Relaxed point defects in In2CdGeN4 (Pmn21)

Each is one defect in a periodic cell, named by the atoms that it adds and removes. Nearby atoms may have rearranged, and its site needn't be the most stable one. Unless it was free, the lattice is the bulk crystal's, which may come from another functional.

N in place of one Cd atom (Cd7Ge8In16N33, charge -3), loosely relaxed in r2SCAN:
64
Lattice="6.9923 5.8775 -5.5825 6.9923 -5.8775 -5.5825 -6.9923 5.8775 -5.5825" pbc="T T T"
N 6.955 5.097 -14.52
In 5.217 3.941 -13.966
In 8.7 3.936 -13.966
N 6.925 1.218 -12.039
N 2.182 3.742 -11.948
N 5.097 4.003 -11.815
N 8.884 3.974 -11.812
N 3.429 6.572 -11.764
N 3.464 0.688 -11.661
N 10.44 0.742 -11.723
N 1.947 9.809 -11.679
In 1.699 1.853 -11.195
In 5.139 1.942 -11.193
In 8.72 1.923 -11.201
Ge 3.492 4.771 -11.211
In 1.704 7.71 -11.152
Cd 6.998 4.956 -11.146
N 0.239 5.317 -11.095
N 10.442 -1.175 -9.304
N 3.463 4.688 -9.331
N 3.532 -1.229 -9.228
N -1.557 1.923 -9.146
N 5.37 1.9 -9.079
N 8.517 1.899 -9.086
N 1.526 1.862 -9.043
N 1.478 7.74 -8.999
N -1.573 7.754 -9.014
N 6.936 -0.724 -8.948
N 6.961 5.058 -8.873
Cd 10.474 0.931 -8.474
N -0.055 5.056 -8.49
In 8.643 -1.911 -8.385
Cd 3.483 0.855 -8.365
Ge -0.043 1.032 -8.438
Ge 6.947 1.092 -8.433
In -1.819 3.936 -8.376
In 1.696 3.922 -8.415
In 5.215 3.91 -8.352
Cd 3.47 6.774 -8.414
Ge -0.051 6.88 -8.309
In 5.299 -2.056 -8.249
In 8.64 3.873 -8.235
N 6.954 1.76 -6.722
N -0.019 1.142 -6.57
N 6.9 -4.775 -6.511
N -2.009 3.889 -6.209
N 1.957 3.901 -6.239
N 4.95 3.947 -6.215
N 3.512 0.617 -6.078
N 6.245 -0.932 -5.912
In 5.118 -3.702 -5.783
Cd -0.038 4.925 -5.683
In -1.807 1.84 -5.641
In 1.763 1.846 -5.608
In 5.196 1.871 -5.592
Ge 3.446 4.829 -5.586
Cd 6.919 4.896 -5.622
Ge 3.499 -1.223 -5.463
Ge -3.496 4.779 -5.518
N 3.36 -1.135 -3.575
N -1.566 1.784 -3.537
N 1.465 1.896 -3.467
Cd 3.422 0.949 -2.772
Ge -0.045 0.989 -2.805

N in place of one Cd atom (Cd7Ge8In16N33, charge +2, atomic moments summing to 0.7 μB), loosely relaxed in r2SCAN:
64
Lattice="6.9923 5.8775 -5.5825 6.9923 -5.8775 -5.5825 -6.9923 5.8775 -5.5825" pbc="T T T"
N 7.002 5.125 -14.473
In 8.729 3.943 -13.981
In 5.259 3.989 -13.918
N 6.992 1.19 -12.058
N 2.044 3.918 -11.82
N 9.102 3.904 -11.834
N 5.105 3.95 -11.773
N 1.925 9.708 -11.769
N 3.453 0.687 -11.679
N 10.511 0.783 -11.683
N 3.479 6.588 -11.718
In 1.755 1.948 -11.169
In 5.178 1.884 -11.167
Ge 3.519 4.786 -11.176
Cd 7.031 4.932 -11.186
Cd 0.038 10.801 -11.158
In 8.759 1.89 -11.103
In 1.719 7.623 -11.144
N 3.499 -1.176 -9.284
N 10.503 -1.17 -9.314
N 3.535 4.743 -9.303
N 7.065 -0.811 -9.075
N -1.549 1.91 -9.008
N 1.521 1.908 -9.02
N 5.423 1.868 -8.991
N -1.57 7.804 -8.98
N 1.509 7.768 -9.025
N 8.47 1.877 -8.917
N 7.011 5.12 -8.919
N -0.023 5.135 -8.687
In 5.331 -1.888 -8.517
Ge 6.927 0.916 -8.479
In 1.772 3.957 -8.463
Cd 3.449 0.916 -8.403
Cd 10.473 0.898 -8.389
Ge 0.009 1.043 -8.358
In -1.766 3.939 -8.365
In 5.278 3.948 -8.405
Cd 3.488 6.805 -8.379
In 8.75 -1.918 -8.319
In 8.695 3.936 -8.322
Cd -3.545 6.836 -8.331
Ge -0.027 6.983 -8.336
N 7 -4.742 -6.512
N 6.787 0.648 -6.464
N -0.021 1.135 -6.492
N 5.466 -1.284 -6.323
N 2.008 3.991 -6.302
N -1.986 3.92 -6.223
N 5.075 3.965 -6.246
N 3.429 0.813 -6.105
N 6.257 -0.414 -5.818
Cd 0.014 4.918 -5.731
In -1.8 1.877 -5.579
In 1.684 2.003 -5.575
Ge -3.526 4.768 -5.573
Ge 3.517 4.833 -5.588
In 5.301 -4.074 -5.53
Ge 3.38 -0.906 -5.482
In 5.098 1.984 -5.493
N 3.476 -1.155 -3.678
N -1.553 1.913 -3.405
N 1.521 1.92 -3.439
Ge 0 1.041 -2.802

N in place of one Cd atom (Cd7Ge8In16N33, charge +4, atomic moments summing to 0.7 μB), loosely relaxed in r2SCAN:
64
Lattice="6.9923 5.8775 -5.5825 6.9923 -5.8775 -5.5825 -6.9923 5.8775 -5.5825" pbc="T T T"
N 6.984 5.141 -14.487
In 8.696 3.972 -13.959
In 5.266 3.993 -13.922
N 6.975 1.195 -12.032
N 2.149 3.844 -11.881
N 5.017 3.931 -11.782
N 9.004 3.924 -11.817
N 1.916 9.736 -11.757
N 3.439 0.705 -11.66
N 10.484 0.756 -11.688
N 3.458 6.595 -11.715
In 5.17 1.879 -11.171
Cd 6.953 4.916 -11.154
Cd 0.024 10.774 -11.156
In 1.723 1.88 -11.11
In 8.76 1.894 -11.15
Ge 3.54 4.844 -11.103
In 1.838 7.729 -11.018
N 3.475 -1.156 -9.271
N 10.504 -1.159 -9.303
N 3.499 4.737 -9.265
N 7.031 -0.788 -8.989
N -1.553 1.921 -8.97
N 1.522 1.928 -8.986
N 5.423 1.894 -8.974
N 8.526 1.896 -8.961
N 7.001 5.097 -8.907
N -0.021 5.154 -8.886
N -1.566 7.803 -8.93
N 1.508 7.793 -8.943
In 5.314 -1.966 -8.732
Ge 6.973 0.998 -8.649
In 8.747 -1.935 -8.414
Cd 3.452 0.931 -8.401
Cd 10.476 0.904 -8.374
In -1.693 3.991 -8.395
In 1.687 4.004 -8.438
In 5.25 3.965 -8.369
Cd 3.484 6.808 -8.36
Ge 0.009 1.048 -8.346
In 8.686 3.932 -8.299
Cd -3.531 6.837 -8.309
Ge -0.026 6.9 -8.328
N 6.997 -4.746 -6.519
N -0.009 1.088 -6.484
N 6.876 0.728 -6.348
N 1.981 3.975 -6.27
N 5.819 -1.37 -6.245
N 6.392 -0.372 -6.196
N -1.999 3.93 -6.209
N 5.051 3.97 -6.226
N 3.478 0.782 -6.121
Cd 0.002 4.926 -5.772
In -1.784 1.868 -5.638
In 1.682 1.988 -5.595
Ge -3.535 4.787 -5.571
Ge 3.48 4.821 -5.58
In 5.29 -4.256 -5.46
Ge 3.17 -0.852 -5.401
In 5.048 2.029 -5.409
N 3.461 -1.159 -3.65
N -1.55 1.851 -3.453
N 1.526 1.898 -3.447
Ge 0.005 1.019 -2.805

N in place of one Cd atom (Cd7Ge8In16N33, charge -2, atomic moments summing to 0.7 μB), loosely relaxed in r2SCAN:
64
Lattice="6.9923 5.8775 -5.5825 6.9923 -5.8775 -5.5825 -6.9923 5.8775 -5.5825" pbc="T T T"
N 6.948 5.103 -14.525
In 5.216 3.939 -13.971
In 8.677 3.933 -13.974
N 6.926 1.2 -12.042
N 2.176 3.754 -11.937
N 5.095 3.996 -11.818
N 8.866 3.96 -11.822
N 3.457 0.695 -11.676
N 10.437 0.743 -11.73
N 3.436 6.581 -11.739
N 1.944 9.821 -11.715
In 1.703 1.87 -11.182
In 5.142 1.936 -11.2
In 8.715 1.911 -11.203
Ge 3.499 4.773 -11.203
In 1.7 7.72 -11.158
Cd 6.983 4.946 -11.14
N 0.295 5.279 -11.071
N 10.443 -1.165 -9.301
N 3.472 4.685 -9.324
N 3.497 -1.21 -9.24
N -1.568 1.918 -9.107
N 5.374 1.891 -9.085
N 8.513 1.888 -9.088
N 1.515 1.871 -9.031
N -1.578 7.75 -9.013
N 1.477 7.742 -9.005
N 6.939 -0.738 -8.918
N 6.959 5.069 -8.867
N -0.049 5.062 -8.527
In 8.664 -1.923 -8.376
Cd 3.473 0.878 -8.385
Cd 10.462 0.925 -8.447
Ge -0.045 1.029 -8.423
Ge 6.945 1.088 -8.425
In -1.798 3.94 -8.363
In 1.698 3.931 -8.408
Cd 3.459 6.764 -8.419
In 5.268 -2.019 -8.314
In 5.219 3.899 -8.346
In 8.652 3.871 -8.268
Ge -0.051 6.878 -8.314
N 6.954 1.738 -6.715
N -0.027 1.132 -6.551
N 6.901 -4.744 -6.506
N -2.003 3.9 -6.198
N 1.953 3.905 -6.228
N 4.953 3.951 -6.21
N 3.512 0.63 -6.1
N 6.305 -0.941 -5.909
In 5.119 -3.765 -5.723
Cd -0.033 4.927 -5.663
In -1.808 1.853 -5.628
In 1.756 1.853 -5.608
In 5.205 1.871 -5.588
Ge 3.447 4.829 -5.584
Cd 6.923 4.904 -5.631
Ge 3.458 -1.199 -5.518
Ge -3.505 4.788 -5.534
N 3.392 -1.165 -3.634
N -1.57 1.818 -3.501
N 1.473 1.886 -3.464
Cd 3.427 0.924 -2.788
Ge -0.043 0.997 -2.796

N in place of one Ge atom (Cd8Ge7In16N33, charge +1), loosely relaxed in r2SCAN:
64
Lattice="6.9923 5.8775 -5.5825 6.9923 -5.8775 -5.5825 -6.9923 5.8775 -5.5825" pbc="T T T"
N 6.981 5.515 -14.41
In 5.261 4.095 -13.929
In 8.703 4.097 -13.931
N 6.983 1.141 -12.057
N 1.941 3.893 -11.78
N 5.019 3.987 -11.787
N 8.945 3.988 -11.789
N 1.936 9.862 -11.782
N 3.468 0.761 -11.674
N 10.496 0.761 -11.675
N 3.451 6.606 -11.68
In 5.215 1.928 -11.163
In 8.75 1.928 -11.163
Cd 6.982 4.972 -11.225
In 1.696 1.852 -11.099
Ge 3.456 4.805 -11.14
In 1.743 7.812 -11.133
N 3.504 -1.136 -9.283
N 10.461 -1.136 -9.283
N 3.428 4.672 -9.264
N 5.441 1.911 -9.003
N 8.527 1.908 -9.003
N 6.982 5.105 -8.954
N -1.531 7.895 -8.972
N 1.511 7.896 -8.974
N 6.981 -0.776 -8.864
N -1.26 1.769 -8.881
N 1.237 1.77 -8.882
N -0.01 5.181 -8.927
In 5.249 -1.974 -8.371
In 8.716 -1.972 -8.372
Cd 3.493 0.922 -8.368
Cd 10.484 0.926 -8.37
N -0.011 1.076 -8.373
In -1.665 3.933 -8.353
In 1.645 3.931 -8.353
In 5.244 3.964 -8.364
In 8.72 3.962 -8.365
Cd 3.476 6.821 -8.395
Ge 6.984 1.035 -8.348
Ge -0.009 6.975 -8.344
N -0.01 1.148 -6.843
N 6.983 -4.736 -6.555
N 6.982 1.156 -6.479
N 5.031 -1.984 -6.196
N -1.969 3.95 -6.223
N 1.949 3.95 -6.223
N 5.037 3.984 -6.198
N 3.522 0.729 -6.098
In -1.764 1.874 -5.695
In 1.745 1.874 -5.696
Ge 3.515 -1.073 -5.557
Cd 6.983 -0.939 -5.623
Ge -3.499 4.831 -5.571
Ge 3.48 4.831 -5.57
Cd -0.01 4.943 -5.554
Cd 6.982 4.977 -5.575
In 5.277 -4.025 -5.519
In 5.23 1.934 -5.548
N 3.543 -1.205 -3.682
N -1.536 1.872 -3.529
N 1.516 1.873 -3.53
Cd 3.495 0.944 -2.812
Ge -0.009 1.023 -2.839

N in place of one Ge atom (Cd8Ge7In16N33, charge -1), loosely relaxed in r2SCAN:
64
Lattice="6.9923 5.8775 -5.5825 6.9923 -5.8775 -5.5825 -6.9923 5.8775 -5.5825" pbc="T T T"
N 6.982 4.889 -14.519
In 5.275 3.909 -13.969
In 8.692 3.912 -13.969
Cd 3.58 6.792 -13.962
N 6.982 1.165 -12.071
N 1.945 3.93 -11.783
N 5.011 3.957 -11.798
N 8.957 3.956 -11.798
N 1.972 9.826 -11.835
N 3.503 6.621 -11.703
N 3.421 0.789 -11.618
N 10.544 0.787 -11.617
Cd 6.984 4.998 -11.39
In 8.758 1.916 -11.151
Ge 3.485 4.819 -11.151
In 1.655 1.898 -11.062
In 5.207 1.916 -11.15
In 1.766 7.791 -11.143
Cd -0.009 10.761 -11.097
N 3.481 -1.153 -9.266
N 10.485 -1.155 -9.264
N 3.481 4.696 -9.282
N 5.425 1.883 -8.991
N 8.539 1.883 -8.993
N 6.983 5.13 -9.032
N -1.603 7.702 -8.996
N 1.585 7.705 -8.994
N 6.981 -0.768 -8.855
N -0.008 5.163 -8.923
N -1.233 1.944 -8.844
N 1.211 1.941 -8.846
In 5.242 -1.949 -8.367
In 8.72 -1.948 -8.367
Cd 3.39 0.914 -8.377
In 5.269 3.955 -8.395
In 8.696 3.954 -8.394
Cd 3.54 6.791 -8.353
Ge -0.009 6.935 -8.367
Ge 6.983 1.033 -8.343
N -0.011 1.448 -8.3
In -1.709 4.029 -8.331
In 1.692 4.023 -8.334
N -0.012 1.306 -6.877
N 6.983 -4.777 -6.532
N 6.982 1.165 -6.479
N 5.002 3.949 -6.252
N 5.03 -1.948 -6.199
N -1.976 4.035 -6.193
N 1.958 4.033 -6.195
N 3.469 0.742 -6.119
In -1.746 1.951 -5.68
In 1.724 1.951 -5.68
Ge 3.49 -1.061 -5.566
Cd 6.983 -0.923 -5.596
In 5.205 1.912 -5.562
Cd -0.008 4.958 -5.551
In 5.316 -3.981 -5.478
Ge -3.533 4.849 -5.549
Ge 3.514 4.847 -5.548
N 3.493 -1.183 -3.697
N -1.531 1.896 -3.505
N 1.51 1.897 -3.504
Cd 3.432 0.916 -2.771
Ge -0.01 1.025 -2.83

N in place of one Ge atom (Cd8Ge7In16N33, charge +2, atomic moments summing to 0.7 μB), loosely relaxed in r2SCAN:
64
Lattice="6.9923 5.8775 -5.5825 6.9923 -5.8775 -5.5825 -6.9923 5.8775 -5.5825" pbc="T T T"
N 6.857 5.492 -14.334
In 5.167 3.938 -13.924
In 8.699 4.076 -13.902
N 6.985 1.141 -12.072
N 1.979 3.968 -11.859
N 3.516 0.738 -11.75
N 5.031 3.981 -11.796
N 8.941 3.981 -11.779
N 1.92 9.872 -11.756
N 10.487 0.75 -11.67
N 3.465 6.651 -11.714
In 1.803 1.924 -11.201
In 5.223 1.906 -11.159
In 8.741 1.921 -11.166
Ge 3.482 4.852 -11.169
Cd 6.98 4.899 -11.149
In 1.732 7.819 -11.127
N 3.479 -1.149 -9.278
N 10.465 -1.131 -9.291
N 3.509 4.82 -9.297
N 1.887 2.097 -9.084
N 5.486 1.944 -9.016
N 8.517 1.929 -9.016
N -1.547 7.82 -9.016
N 1.488 7.893 -8.976
N 6.964 -0.755 -8.882
N 6.993 5.12 -8.913
N -0.016 5.155 -8.928
N -1.291 1.679 -8.826
In 8.69 -1.961 -8.422
Cd 3.599 0.917 -8.371
Cd 10.359 0.892 -8.361
Ge 6.992 1.048 -8.355
In 5.242 3.983 -8.373
In 1.742 4.08 -8.371
Cd 3.478 6.894 -8.372
Ge -0.022 6.953 -8.351
In 5.244 -1.937 -8.338
In -1.674 3.94 -8.311
In 8.717 3.963 -8.338
N -0.488 0.795 -8.16
N -0.169 1.037 -6.844
N 7.028 -4.713 -6.521
N 6.989 1.143 -6.486
N 5.042 -2 -6.163
N -1.973 3.945 -6.199
N 1.931 3.952 -6.224
N 5.03 3.974 -6.206
N 3.511 0.698 -6.094
In 1.762 1.869 -5.734
Cd 7.009 -0.954 -5.626
In -1.811 1.912 -5.586
In 5.229 1.915 -5.586
Ge -3.506 4.843 -5.57
Ge 3.478 4.82 -5.577
Cd -0.021 4.954 -5.561
Cd 6.967 4.98 -5.593
In 5.268 -4.053 -5.541
Ge 3.516 -1.097 -5.539
N 3.543 -1.253 -3.672
N 1.507 1.877 -3.564
N -1.527 1.91 -3.462
Cd 3.476 0.9 -2.861
Ge 0.001 1.037 -2.815

N in place of one In atom (Cd8Ge8In15N33, charge +2), loosely relaxed in r2SCAN:
64
Lattice="6.9923 5.8775 -5.5825 6.9923 -5.8775 -5.5825 -6.9923 5.8775 -5.5825" pbc="T T T"
N 6.997 5.122 -14.549
In 5.263 3.944 -13.979
In 8.725 3.959 -13.937
N 7.022 1.105 -12.069
N 5.034 3.918 -11.809
N 8.923 3.983 -11.782
N 2.008 9.806 -11.815
N 3.521 0.715 -11.658
N 10.505 0.736 -11.693
N 3.452 6.49 -11.665
N 1.689 3.467 -11.631
In 5.211 1.837 -11.176
In 8.751 1.913 -11.161
Cd 7.002 4.968 -11.151
Cd 0.143 10.88 -11.208
N 1.103 2.36 -11.063
In 1.778 7.786 -11.135
Ge 3.576 4.738 -11.044
N 1.206 2.153 -9.74
N 3.483 -1.167 -9.285
N 10.451 -1.192 -9.264
N 3.542 4.693 -9.219
N -1.643 1.932 -9.006
N 8.55 1.922 -9.012
N 5.525 1.954 -9.018
N -1.505 7.784 -9.012
N 1.565 7.781 -8.99
N 7.027 -0.766 -8.875
N -0.015 5.117 -8.919
N 7.04 5.19 -8.754
Cd 3.648 0.88 -8.481
Ge -0.116 1.025 -8.524
In 5.262 -1.918 -8.407
Cd 10.431 0.886 -8.36
Ge 7.032 1.044 -8.36
In 1.724 3.99 -8.438
In 8.79 3.963 -8.373
Cd 3.519 6.822 -8.376
Ge 0.021 6.92 -8.351
In 8.702 -1.989 -8.333
In -1.761 3.99 -8.323
In 5.322 3.96 -8.296
Cd -3.464 6.823 -8.266
N 0.074 1.184 -6.66
N 7.02 1.134 -6.489
N 4.992 -1.926 -6.265
N 2.004 3.93 -6.299
N 7.272 -4.341 -6.23
N 3.53 0.766 -6.21
N -1.938 3.871 -6.176
N 5.11 4.023 -6.154
Ge 3.483 -1.022 -5.594
Cd 6.833 -0.866 -5.569
In -1.729 1.836 -5.599
In 1.812 1.903 -5.629
In 5.252 1.94 -5.57
Ge -3.465 4.84 -5.584
Ge 3.509 4.816 -5.568
Cd 0.029 4.898 -5.596
In 5.144 -3.917 -5.544
N 3.518 -1.098 -3.731
N 1.619 1.91 -3.492
N -1.465 1.892 -3.382
Ge 0.129 1.13 -2.772

N in place of one In atom (Cd8Ge8In15N33, charge -2), loosely relaxed in r2SCAN:
64
Lattice="6.9923 5.8775 -5.5825 6.9923 -5.8775 -5.5825 -6.9923 5.8775 -5.5825" pbc="T T T"
N 6.998 5.139 -14.516
In 5.274 3.972 -13.953
Cd 3.512 6.846 -13.953
In 8.723 3.981 -13.94
N 7.028 1.158 -12.074
N 1.758 3.67 -11.928
N 4.949 3.887 -11.807
N 8.928 3.975 -11.779
N 1.96 9.807 -11.782
N 10.589 0.805 -11.671
N 3.345 6.461 -11.699
N 1.558 2.312 -11.582
In 5.176 1.834 -11.186
In 8.8 1.91 -11.165
Ge 3.377 4.655 -11.159
Cd 0.14 11.062 -11.21
Cd 6.939 4.811 -11.053
In 1.715 7.768 -11.147
N 3.497 -1.18 -9.3
N 10.511 -1.104 -9.267
N 3.456 4.681 -9.296
N -1.505 1.92 -8.973
N 8.532 1.921 -9.013
N 5.48 1.962 -9.035
N -1.518 7.816 -9.025
N 1.546 7.792 -8.996
N 6.957 -0.724 -8.945
N -0.035 5.145 -8.924
N 7.014 5.194 -8.727
In 8.695 -1.926 -8.553
Cd 3.502 0.945 -8.534
In 5.25 -1.913 -8.362
Ge 6.986 1.062 -8.38
In 1.68 3.978 -8.362
Cd 3.485 6.789 -8.356
Ge -0.005 6.939 -8.356
N 1.563 1.903 -8.32
In -1.75 3.963 -8.317
In 5.248 3.987 -8.334
In 8.748 3.964 -8.343
Ge -0.031 1.008 -8.236
N 7.452 -4.166 -6.519
N 6.962 1.14 -6.511
N -0.158 0.941 -6.365
N 4.992 -1.935 -6.227
N 3.553 0.734 -6.155
N -1.957 3.769 -6.172
N 5.105 4.045 -6.179
N 1.985 4.067 -6.192
N -3.319 6.451 -6.248
In 1.743 1.895 -5.902
Ge 3.49 -1.033 -5.569
Cd 6.922 -0.943 -5.618
In 5.213 1.952 -5.587
Ge -3.452 4.774 -5.597
Cd -0.051 4.922 -5.635
Ge 3.536 4.881 -5.556
In 5.379 -3.937 -5.546
In -1.872 1.745 -5.502
N 3.498 -1.159 -3.705
N 1.6 1.943 -3.686
N -1.517 1.895 -3.349
Ge 0.14 1.174 -2.857
Cd 3.461 0.969 -2.809

N in place of one In atom (Cd8Ge8In15N33, charge +3, atomic moments summing to 0.7 μB), loosely relaxed in r2SCAN:
64
Lattice="6.9923 5.8775 -5.5825 6.9923 -5.8775 -5.5825 -6.9923 5.8775 -5.5825" pbc="T T T"
N 6.996 5.125 -14.546
In 5.257 3.96 -13.981
In 8.709 3.962 -13.925
N 7.015 1.092 -12.065
N 5.027 3.94 -11.809
N 8.918 3.98 -11.774
N 1.981 9.811 -11.806
N 10.503 0.735 -11.695
N 3.445 6.506 -11.67
N 1.706 3.456 -11.643
In 8.758 1.91 -11.161
Cd 0.103 10.877 -11.2
In 5.293 1.916 -11.139
N 1.12 2.349 -11.075
Cd 7.009 4.985 -11.146
In 1.759 7.775 -11.126
Ge 3.567 4.757 -11.042
N 1.228 2.139 -9.749
N 10.444 -1.188 -9.262
N 3.469 -1.131 -9.275
N 3.536 4.7 -9.221
N -1.638 1.931 -9.014
N 8.539 1.923 -9.014
N 5.512 1.959 -9.002
N -1.508 7.792 -8.996
N 1.559 7.788 -8.982
N 7.011 -0.762 -8.873
N -0.015 5.117 -8.923
N 7.033 5.193 -8.752
Ge -0.115 1.027 -8.526
In 5.258 -1.92 -8.397
Cd 3.683 0.875 -8.387
Cd 10.429 0.893 -8.368
Ge 7.031 1.045 -8.355
In 1.722 3.987 -8.441
In 8.774 3.958 -8.374
Cd 3.511 6.823 -8.373
Ge 0.018 6.916 -8.35
In 8.692 -1.975 -8.337
In -1.752 3.982 -8.337
In 5.31 3.978 -8.286
N 0.065 1.193 -6.662
N 7.009 1.134 -6.487
N 4.987 -1.931 -6.26
N 2.001 3.933 -6.304
N 7.285 -4.354 -6.239
N 3.527 0.763 -6.161
N -1.934 3.883 -6.181
N -3.265 6.482 -6.214
N 5.099 4.018 -6.15
Ge 3.479 -1.034 -5.579
Cd 6.827 -0.869 -5.572
In -1.731 1.827 -5.603
In 1.799 1.913 -5.638
In 5.255 1.946 -5.556
Ge -3.476 4.739 -5.553
Ge 3.501 4.817 -5.566
Cd 0.046 4.891 -5.584
In 5.148 -3.926 -5.55
N 3.513 -1.111 -3.716
N 1.6 1.923 -3.5
N -1.477 1.9 -3.391
Cd 3.504 0.97 -2.814
Ge 0.115 1.132 -2.78

N in place of one In atom (Cd8Ge8In15N33, charge +1, atomic moments summing to 0.7 μB), loosely relaxed in r2SCAN:
64
Lattice="6.9923 5.8775 -5.5825 6.9923 -5.8775 -5.5825 -6.9923 5.8775 -5.5825" pbc="T T T"
N 6.995 5.136 -14.539
In 5.265 3.955 -13.974
In 8.721 3.963 -13.946
N 7.034 1.107 -12.071
N 5.021 3.909 -11.803
N 8.911 3.986 -11.787
N 2.005 9.795 -11.819
N 3.561 0.686 -11.681
N 10.525 0.751 -11.684
N 3.428 6.449 -11.662
N 1.705 3.547 -11.58
In 5.227 1.837 -11.175
In 8.766 1.916 -11.161
Cd 6.98 4.966 -11.156
Cd 0.153 10.918 -11.207
N 1.244 2.302 -11.051
Ge 3.497 4.663 -11.056
In 1.769 7.77 -11.145
N 1.362 2.069 -9.672
N 3.482 -1.165 -9.293
N 10.451 -1.185 -9.26
N 3.526 4.686 -9.218
N -1.634 1.932 -9.01
N 5.494 1.94 -9.01
N 8.537 1.921 -9.012
N -1.504 7.795 -9.027
N 1.564 7.781 -8.993
N 7.032 -0.766 -8.879
N -0.027 5.122 -8.904
N 7.035 5.197 -8.759
Cd 3.477 0.965 -8.609
Ge -0.08 1.059 -8.528
In 5.255 -1.898 -8.404
Cd 10.441 0.897 -8.358
Ge 7.011 1.045 -8.361
In 1.704 3.965 -8.436
In 8.78 3.966 -8.379
Cd 3.519 6.809 -8.375
Ge 0.016 6.923 -8.355
In 8.71 -1.979 -8.293
In -1.769 3.985 -8.328
In 5.312 3.962 -8.304
Cd -3.457 6.826 -8.277
N 0.068 1.18 -6.646
N 7.004 1.132 -6.491
N 4.979 -1.898 -6.268
N 3.501 0.781 -6.257
N 2.005 3.94 -6.289
N 7.288 -4.326 -6.21
N -1.937 3.836 -6.175
N 5.114 4.03 -6.155
In 5.192 -3.894 -5.56
Ge 3.47 -1.001 -5.614
Cd 6.862 -0.896 -5.569
In -1.746 1.795 -5.581
In 1.799 1.912 -5.613
In 5.231 1.933 -5.595
Ge -3.458 4.816 -5.591
Ge 3.514 4.826 -5.565
Cd 0.024 4.892 -5.598
N 3.509 -1.094 -3.745
N 1.622 1.922 -3.471
N -1.456 1.896 -3.359
Ge 0.141 1.133 -2.728

N in place of one In atom (Cd8Ge8In15N33, charge -1, atomic moments summing to 0.7 μB), loosely relaxed in r2SCAN:
64
Lattice="6.9923 5.8775 -5.5825 6.9923 -5.8775 -5.5825 -6.9923 5.8775 -5.5825" pbc="T T T"
N 7.002 5.139 -14.529
In 5.283 3.967 -13.955
In 8.73 3.986 -13.951
Cd 3.513 6.836 -13.954
N 7.029 1.146 -12.078
N 1.736 3.657 -11.927
N 4.962 3.883 -11.81
N 8.935 3.979 -11.788
N 1.973 9.804 -11.792
N 10.596 0.803 -11.677
N 3.347 6.456 -11.701
N 1.417 2.349 -11.47
In 5.173 1.826 -11.193
In 8.799 1.912 -11.175
Ge 3.393 4.648 -11.163
Cd 0.159 11.049 -11.219
In 1.724 7.775 -11.145
Cd 6.946 4.82 -11.049
N 3.506 -1.182 -9.31
N 10.52 -1.11 -9.267
N 3.458 4.676 -9.302
N -1.497 1.912 -8.985
N 8.543 1.92 -9.022
N 5.491 1.958 -9.04
N -1.514 7.808 -9.024
N 1.554 7.791 -8.993
N 6.975 -0.732 -8.932
N -0.02 5.138 -8.931
N 7.013 5.189 -8.72
In 8.709 -1.947 -8.548
Cd 3.513 0.942 -8.531
In 5.256 -1.909 -8.369
Ge 6.998 1.06 -8.385
In 1.69 3.963 -8.362
Cd 3.489 6.781 -8.366
Ge 0.003 6.933 -8.362
N 1.575 1.892 -8.287
In -1.741 3.96 -8.334
In 5.25 3.979 -8.34
In 8.755 3.962 -8.35
Ge -0.023 1.003 -8.239
N 7.365 -4.196 -6.503
N 6.975 1.147 -6.515
N -0.172 0.941 -6.369
N 5.003 -1.921 -6.231
N 3.562 0.74 -6.154
N -1.955 3.796 -6.19
N 1.994 4.067 -6.191
N 5.117 4.052 -6.183
N -3.4 6.505 -6.216
In 1.74 1.89 -5.899
Ge 3.496 -1.024 -5.572
Cd 6.918 -0.914 -5.62
In 5.223 1.957 -5.586
Ge -3.456 4.799 -5.606
Cd -0.036 4.917 -5.624
Ge 3.542 4.878 -5.556
In 5.343 -3.913 -5.544
In -1.873 1.765 -5.506
N 3.505 -1.161 -3.709
N 1.598 1.926 -3.684
N -1.523 1.898 -3.351
Ge 0.133 1.172 -2.852
Cd 3.464 0.964 -2.805

Cd in place of one N atom (Cd9Ge8In16N31, charge +1), loosely relaxed in r2SCAN:
64
Lattice="6.9923 5.8775 -5.5825 6.9923 -5.8775 -5.5825 -6.9923 5.8775 -5.5825" pbc="T T T"
N 6.978 5.119 -14.622
In 8.719 3.965 -14.068
In 5.251 3.987 -14.007
N 6.985 1.2 -12.089
N 8.856 4.072 -11.859
N 3.445 0.671 -11.759
N 5.008 3.904 -11.846
N 1.961 4.042 -11.766
N 1.995 9.781 -11.751
N 10.503 0.775 -11.748
N 3.58 6.647 -11.72
In 1.779 1.956 -11.265
In 5.12 1.788 -11.232
In 8.805 1.897 -11.235
Ge 3.531 4.853 -11.157
In 1.793 7.739 -11.168
Cd 6.843 3.93 -10.56
N 3.515 -1.095 -9.29
N 10.457 -1.09 -9.278
N 3.499 4.78 -9.295
N -1.576 1.98 -9.116
N 1.549 1.97 -9.124
N 5.478 2.016 -9.08
N 8.501 2.004 -9.083
N -1.528 7.809 -9.022
N 1.54 7.785 -9.027
N 6.983 -0.677 -8.945
N -0.013 5.161 -8.918
N 6.987 5.107 -8.691
Ge -0.023 1.093 -8.627
In 5.273 -1.848 -8.379
Cd 3.48 1.001 -8.415
Cd 10.486 1.008 -8.411
Ge 6.987 1.11 -8.404
In -1.738 4.001 -8.405
In 1.719 3.998 -8.428
Ge -0.001 6.946 -8.374
Cd 3.515 6.858 -8.427
In 8.702 -1.787 -8.303
In 8.807 3.998 -8.276
In 5.143 4.004 -8.23
N 6.977 -4.697 -6.481
N 7 1.175 -6.533
Cd 0.394 0.139 -6.357
N 4.97 -1.834 -6.252
N 1.956 4.041 -6.263
N -1.928 3.935 -6.245
N 3.446 0.826 -6.128
N 4.992 3.962 -6.135
In 5.207 -3.889 -5.668
Cd 7.007 4.935 -5.708
Ge 3.449 -0.984 -5.589
Cd 6.955 -0.912 -5.6
In 5.252 1.911 -5.573
Ge -3.476 4.785 -5.568
Ge 3.483 4.888 -5.554
Cd -0.004 4.979 -5.615
In -1.686 1.92 -5.526
In 1.895 2.145 -5.349
N 3.484 -1.106 -3.733
N -1.52 1.966 -3.389
N 1.569 2.003 -3.261
Cd 3.525 0.96 -2.828
Ge 0.007 1.081 -2.755
